Relaxed point defects in KNaAl2Si2Te2Se6 (P1)

Each is one defect in a periodic cell, named by the atoms that it adds and removes. Nearby atoms may have rearranged, and its site needn't be the most stable one. Unless it was free, the lattice is the bulk crystal's, which may come from another functional.

Si in place of one Te atom (Al8K4Na4Se24Si9Te7, charge -2), relaxed in r2SCAN+rVV10:
56
Lattice="-0.2256 0.2274 12.3241 7.7255 -8.0557 6.1792 8.2306 8.2876 6.1624" pbc="T T T"
Se 2.726 -1.228 2.972
Na 4.045 -3.882 4.422
Al 3.911 0.069 4.618
Se 6.472 -5.131 6.034
Se 6.742 3.009 6.051
Se 5.131 -1.215 6.225
Se 2.638 1.367 6.163
Si 3.866 0.099 7.616
K 7.688 -7.951 7.665
K 7.939 0.065 7.728
Al 8.02 4.193 7.707
Al 7.742 -3.97 7.754
Se 2.598 -1.113 9.117
Se 6.508 -2.619 9.242
Te 5.201 1.595 9.154
Se 8.945 -5.235 9.341
Se 10.651 -1.178 9.252
Se 9.235 2.937 9.349
Se 6.728 5.497 9.257
Na 4.098 -3.71 10.699
Si 7.97 4.255 10.724
Na 11.439 -3.97 10.788
Al 3.754 0.174 10.787
Si 7.936 -3.699 10.902
Al 11.788 0.098 10.917
Se 6.403 -4.957 12.185
Si 9.325 -2.49 12.206
Se 6.616 3.141 12.201
Te 9.459 5.606 12.226
Se 2.494 1.483 12.328
Se 4.982 -1.098 12.398
Se 10.649 1.544 12.441
Se 13.138 -1.053 12.522
K 7.516 -7.769 13.715
Al 7.879 -3.664 13.68
K 7.866 0.14 13.667
Si 3.738 0.234 13.787
Si 11.855 0.252 13.897
Al 7.894 4.308 13.881
Te 5.117 1.708 15.294
Se 6.375 -2.563 15.395
Se 10.576 -0.989 15.364
Se 6.62 5.61 15.434
Se 8.875 -5.099 15.484
Te 13.199 1.715 15.457
Se 9.098 3.015 15.495
Na 11.497 -3.744 16.507
Si 7.601 -3.801 16.844
Si 7.863 4.348 16.876
Al 11.73 0.271 17.05
Te 9.096 -2.482 18.381
Te 9.372 5.688 18.377
Se 10.44 1.558 18.591
Se 12.935 -1.023 18.662
Si 11.667 0.292 20.063
Te 13.022 1.762 21.589

One interstitial K atom (Al16K9Na8Se48Si16Te16, charge +1), relaxed in r2SCAN+rVV10:
113
Lattice="-16.1817 -0.0045 -0.0174 0.5051 16.3434 -0.0168 -7.6127 7.942 -12.3412" pbc="T T T"
Se -12.961 9.136 -12.336
Se -20.807 17.381 -12.329
Se -12.696 17.443 -12.283
Se -18.038 22.941 -12.263
Se -21.014 9.187 -12.225
Se -18.302 14.821 -12.235
Se -10.216 14.857 -12.236
Se -9.961 22.91 -12.236
Si -11.733 7.913 -10.854
K -15.704 7.959 -10.871
K -7.648 7.969 -10.858
K -15.462 16.144 -10.893
Si -19.564 16.16 -10.86
Si -19.752 7.898 -10.804
Al -15.547 12.019 -10.797
K -19.662 12.068 -10.777
Al -7.682 12.073 -10.835
Si -11.447 16.174 -10.832
K -7.39 16.171 -10.791
Al -15.414 20.2 -10.822
Al -7.269 20.198 -10.78
Se -12.995 6.681 -9.362
Se -20.822 14.907 -9.394
Se -21.041 6.688 -9.323
Te -18.359 9.316 -9.252
Te -10.4 9.392 -9.315
Se -6.432 10.755 -9.258
Se -16.843 13.351 -9.272
Se -12.693 14.934 -9.343
Te -18.2 17.593 -9.311
Te -10.103 17.652 -9.296
Se -16.678 21.5 -9.252
Se -8.895 13.358 -9.219
Se -14.17 18.939 -9.196
Se -8.571 21.507 -9.243
Se -14.392 10.738 -9.144
Se -6.069 18.939 -9.138
Na -11.368 20.407 -8.215
Na -11.587 12.173 -7.998
Na -19.458 20.325 -7.99
Si -15.653 12.089 -7.793
Si -7.625 12.066 -7.821
Si -15.442 20.234 -7.81
Si -7.333 20.268 -7.768
Al -19.905 7.994 -7.66
Al -11.856 7.979 -7.685
Al -19.636 16.122 -7.709
Al -11.534 16.211 -7.667
Te -14.479 5.255 -6.269
Te -6.324 5.253 -6.255
Se -16.986 10.945 -6.296
Se -8.98 10.951 -6.339
Te -14.142 13.41 -6.281
Te -6.154 13.435 -6.315
Se -16.815 19.119 -6.344
Se -8.696 19.161 -6.282
Se -13.134 9.298 -6.164
Se -4.971 9.353 -6.111
Se -18.409 14.852 -6.089
Se -10.318 14.922 -6.064
Se -4.719 17.436 -6.145
Se -12.792 17.518 -6.106
Se -18.707 6.725 -6.032
Se -10.658 6.703 -6.042
Na -3.461 12.081 -5.256
K -15.89 8.079 -4.682
Si -11.896 8.086 -4.685
K -7.796 8.088 -4.723
Al -7.737 12.15 -4.663
K -15.574 16.235 -4.729
Si -11.547 16.245 -4.66
K -7.493 16.248 -4.664
Si -3.478 16.198 -4.687
Al -16.096 3.968 -4.647
Al -7.891 3.979 -4.605
Si -3.757 8.077 -4.643
Al -15.686 12.108 -4.634
Na -12.127 4.14 -3.91
Se -13.138 6.853 -3.18
Te -10.528 9.548 -3.168
Se -4.692 14.906 -3.212
Se -12.8 15.027 -3.16
Te -2.135 17.669 -3.156
Se -17.38 5.277 -3.11
Se -9.188 5.276 -3.06
Se -5.013 6.87 -3.143
Te -2.418 9.608 -3.144
Se -6.507 10.864 -3.051
Se -17.036 13.383 -3.096
Se -9 13.439 -3.085
Te -10.209 17.742 -3.13
Se -14.858 2.72 -3.015
Se -6.694 2.694 -2.983
Se -14.51 10.833 -2.995
Na -3.901 4.071 -1.882
Na -11.7 12.302 -1.729
Si -16.13 4.045 -1.643
Si -7.947 4.024 -1.596
Si -15.771 12.161 -1.629
Si -7.736 12.187 -1.648
Al -11.932 8.108 -1.516
Al -3.854 8.167 -1.493
Al -3.566 16.218 -1.537
Al -11.649 16.322 -1.494
Na -3.523 12.173 -0.955
Se -1.315 2.93 -0.162
Te -14.715 5.464 -0.161
Se -9.239 2.881 -0.086
Te -6.403 5.36 -0.129
Se -0.898 11.02 -0.099
Se -9.072 11.07 -0.146
Te -14.302 13.539 -0.128
Te -6.257 13.557 -0.146

One Na vacancy (Al16K8Na7Se48Si16Te16, charge -1), relaxed in r2SCAN+rVV10:
111
Lattice="-16.1817 -0.0045 -0.0174 0.5051 16.3434 -0.0168 -7.6127 7.942 -12.3412" pbc="T T T"
Se -21.072 9.174 -12.329
Se -13 9.176 -12.303
Se -12.737 17.344 -12.322
Se -20.823 17.383 -12.337
Se -18.061 22.96 -12.263
Se -9.978 22.969 -12.252
Se -18.332 14.809 -12.248
Se -10.219 14.796 -12.24
K -7.647 7.973 -10.85
Si -19.596 16.135 -10.856
Si -11.48 16.12 -10.862
Si -11.743 7.945 -10.848
Si -19.803 7.964 -10.847
K -15.786 7.986 -10.815
Al -15.649 12.042 -10.789
Al -7.6 11.997 -10.779
K -15.513 16.112 -10.849
K -7.388 16.129 -10.845
Al -15.419 20.195 -10.816
Al -7.321 20.198 -10.806
Se -21.043 6.711 -9.355
Te -18.555 9.533 -9.357
Se -20.81 14.874 -9.392
Se -12.712 14.878 -9.361
Se -12.973 6.697 -9.346
Te -10.395 9.429 -9.325
Se -16.924 13.33 -9.254
Te -18.241 17.609 -9.325
Te -10.14 17.613 -9.333
Se -16.69 21.506 -9.256
Se -8.604 21.504 -9.251
Se -6.419 10.699 -9.184
Se -14.433 10.752 -9.18
Se -8.851 13.332 -9.224
Se -14.204 18.926 -9.186
Se -6.114 18.927 -9.176
Na -11.573 12.204 -7.958
Na -19.415 20.376 -7.983
Na -11.327 20.375 -7.969
Si -15.703 12.078 -7.795
Si -7.59 12.057 -7.778
Si -15.447 20.254 -7.798
Si -7.359 20.254 -7.791
Al -11.82 8.002 -7.687
Al -19.909 8.067 -7.71
Al -19.66 16.122 -7.709
Al -11.563 16.174 -7.696
Te -14.446 5.237 -6.275
Te -6.36 5.239 -6.27
Se -17.024 10.952 -6.304
Se -8.988 10.971 -6.296
Te -6.056 13.347 -6.281
Te -14.178 13.405 -6.288
Se -16.81 19.142 -6.321
Se -8.723 19.142 -6.314
Se -12.844 17.472 -6.157
Se -4.747 17.465 -6.156
Se -10.593 6.734 -6.071
Se -18.683 6.757 -6.106
Se -13.099 9.294 -6.145
Se -5.034 9.293 -6.116
Se -18.429 14.9 -6.072
Se -10.337 14.914 -6.079
K -15.865 8.095 -4.707
Si -11.845 8.065 -4.686
K -7.765 8.087 -4.683
Si -3.771 8.061 -4.694
Al -15.756 12.113 -4.658
Al -7.689 12.166 -4.655
K -15.621 16.238 -4.718
Si -11.593 16.237 -4.696
K -7.499 16.213 -4.724
Si -3.485 16.242 -4.699
Al -16.039 3.967 -4.634
Al -7.941 3.962 -4.628
Se -13.078 6.823 -3.184
Se -4.979 6.798 -3.179
Te -10.501 9.559 -3.168
Te -2.424 9.556 -3.161
Se -12.83 14.99 -3.203
Se -4.725 14.997 -3.191
Te -10.243 17.722 -3.17
Te -2.162 17.744 -3.154
Se -17.312 5.282 -3.084
Se -9.214 5.27 -3.068
Se -17.039 13.431 -3.097
Se -8.982 13.448 -3.069
Se -14.829 2.698 -3.006
Se -6.731 2.686 -3.007
Se -14.54 10.869 -3.002
Se -6.489 10.88 -3.01
Na -3.855 4.148 -1.786
Na -11.69 12.319 -1.791
Na -3.6 12.323 -1.823
Na -11.942 4.145 -1.749
Si -16.076 4.028 -1.616
Si -7.961 4.021 -1.61
Si -15.798 12.195 -1.631
Si -7.731 12.197 -1.622
Al -11.929 8.134 -1.521
Al -3.833 8.112 -1.524
Al -11.675 16.282 -1.533
Al -3.59 16.299 -1.528
Se -9.322 2.925 -0.126
Se -1.276 2.924 -0.136
Te -14.57 5.333 -0.098
Te -6.444 5.352 -0.119
Se -9.088 11.08 -0.136
Se -0.989 11.092 -0.136
Te -14.303 13.532 -0.118
Te -6.226 13.532 -0.117

Al in place of one Si atom (Al17K8Na8Se48Si15Te16, charge -1), relaxed in r2SCAN+rVV10:
112
Lattice="-16.1817 -0.0045 -0.0174 0.5051 16.3434 -0.0168 -7.6127 7.942 -12.3412" pbc="T T T"
Se -21.072 9.172 -12.319
Se -12.985 9.18 -12.319
Se -12.726 17.355 -12.324
Se -18.051 22.971 -12.268
Se -9.957 22.976 -12.266
Se -10.207 14.805 -12.243
Si -19.814 7.944 -10.866
Si -11.725 7.951 -10.866
Al -19.563 16.097 -10.892
K -15.546 16.124 -10.925
Si -11.47 16.128 -10.864
K -7.333 16.165 -10.876
K -15.744 7.961 -10.847
K -7.641 7.975 -10.837
Al -15.651 12.022 -10.842
Al -7.576 12.04 -10.772
Al -15.411 20.184 -10.788
Al -7.316 20.201 -10.843
Se -21.038 6.688 -9.369
Se -12.955 6.701 -9.368
Se -12.709 14.89 -9.366
Te -18.485 9.448 -9.34
Te -10.387 9.449 -9.343
Se -16.936 13.334 -9.304
Se -20.853 14.821 -9.315
Te -18.178 17.638 -9.295
Te -10.123 17.617 -9.343
Se -8.59 21.507 -9.275
Se -14.449 10.759 -9.197
Se -8.863 13.346 -9.221
Se -14.183 18.922 -9.169
Se -6.09 18.939 -9.221
Se -16.665 21.507 -9.228
Se -6.381 10.76 -9.137
Na -19.715 12.317 -8.095
Na -11.579 12.204 -7.951
Na -19.404 20.243 -8.003
Na -11.321 20.371 -7.972
Si -15.706 12.096 -7.828
Si -7.622 12.099 -7.751
Al -19.651 16.17 -7.768
Si -15.424 20.245 -7.772
Si -7.331 20.257 -7.827
Al -19.899 7.993 -7.704
Al -11.807 8.007 -7.706
Al -11.554 16.187 -7.701
Se -17.075 10.99 -6.352
Te -14.413 5.241 -6.265
Te -6.322 5.239 -6.31
Se -9 10.979 -6.29
Te -14.207 13.434 -6.319
Se -8.691 19.143 -6.345
Se -16.77 19.151 -6.269
Se -13.082 9.309 -6.174
Te -6.123 13.404 -6.229
Se -12.839 17.478 -6.162
Se -4.759 17.463 -6.16
Se -18.669 6.734 -6.082
Se -10.584 6.733 -6.103
Se -5.002 9.288 -6.142
Se -18.427 14.914 -6.098
Se -10.325 14.929 -6.084
Al -7.898 3.96 -4.665
K -15.847 8.087 -4.73
Si -11.837 8.063 -4.707
K -7.756 8.081 -4.718
Si -3.747 8.061 -4.686
Al -15.802 12.161 -4.685
Si -3.501 16.239 -4.716
K -15.6 16.258 -4.7
Si -11.586 16.251 -4.696
K -7.513 16.258 -4.676
Al -15.994 3.982 -4.606
Al -7.717 12.139 -4.608
Se -13.082 6.828 -3.231
Se -4.975 6.814 -3.182
Te -10.482 9.536 -3.203
Te -2.407 9.553 -3.162
Se -12.807 14.992 -3.208
Se -4.726 14.995 -3.192
Te -2.161 17.732 -3.172
Te -10.259 17.758 -3.176
Se -17.279 5.294 -3.053
Se -9.156 5.281 -3.118
Se -14.595 10.879 -3.075
Se -17.08 13.455 -3.114
Se -14.795 2.709 -2.979
Se -6.679 2.698 -3.035
Se -6.484 10.867 -2.989
Se -8.995 13.435 -3.047
Na -3.816 4.142 -1.785
Na -3.605 12.319 -1.8
Si -7.927 4.026 -1.651
Na -11.801 4.35 -1.658
Si -15.826 12.194 -1.671
Si -16.04 4.033 -1.595
Na -11.806 12.014 -1.57
Si -7.728 12.199 -1.602
Al -11.923 8.115 -1.522
Al -3.827 8.119 -1.52
Al -11.665 16.293 -1.545
Al -3.577 16.298 -1.541
Se -9.284 2.891 -0.18
Se -1.002 11.095 -0.16
Te -14.335 13.554 -0.172
Se -1.232 2.92 -0.108
Te -6.427 5.342 -0.129
Te -14.547 5.355 -0.084
Se -13.214 9.475 -0.092
Se -9.076 11.081 -0.119
Te -6.208 13.518 -0.1
Se -10.67 6.773 -0.033
